Relaxed structures: ScSnSe2I

Films of ScSnSe2I with (100) faces were cut to different thicknesses. Each has the bulk's composition, and bare surfaces. Indices refer to the conventional cell of the ordered crystal (I-4m2). The in-plane lattice was held at the bulk's, and all atoms relaxed.

The (100) surface of ScSnSe2I (I-4m2), 4.5 Å film, relaxed in PBE (GPAW):
10
Lattice="16.9129 0 0 0 4.4878 0 0 0 15.2526" pbc="T T F"
Se 15.741 0 5.821
Sn 12.348 0 6.627
I 5.166 0 6.697
Se 9.792 0 6.824
Sc 16.148 2.244 6.996
Sc 7.692 0 8.256
Se 1.336 2.244 8.429
Sn 3.892 2.244 8.625
I 13.622 2.244 8.555
Se 7.284 2.244 9.432

The (100) surface of ScSnSe2I (I-4m2), 6.8 Å film, relaxed in PBE (GPAW):
15
Lattice="16.9129 0 0 0 4.4878 0 0 0 17.5053" pbc="T T F"
Se 16.594 0 5.551
Sc 0.791 2.244 6.213
I 3.405 0 6.361
Se 9.705 0 6.532
Sn 12.181 0 6.546
Sc 8.32 0 8.753
Se 0.901 2.244 8.753
Sn 3.715 2.244 8.753
Se 7.037 2.244 8.753
I 13.064 2.244 8.753
Se 9.705 0 10.973
Sn 12.181 0 10.959
I 3.405 0 11.145
Sc 0.791 2.244 11.293
Se 16.594 0 11.954

The (100) surface of ScSnSe2I (I-4m2), 9.0 Å film, relaxed in PBE (GPAW):
20
Lattice="16.9129 0 0 0 4.4878 0 0 0 19.7579" pbc="T T F"
Se 10 0 6.318
Sn 12.518 0 6.299
Se 16.049 0 6.25
I 3.913 0 6.421
Sc 16.228 2.244 7.472
Se 7.069 2.244 8.145
Sc 8.419 0 8.339
Sn 4.249 2.244 8.413
I 13.403 2.244 8.471
Se 1.172 2.244 9.199
Se 9.629 0 10.559
I 4.947 0 11.287
Sn 12.705 0 11.345
Sc 16.875 2.244 11.419
Se 15.526 0 11.613
Sc 7.772 0 12.286
I 12.37 2.244 13.337
Se 1.544 2.244 13.44
Sn 4.062 2.244 13.459
Se 7.593 2.244 13.508
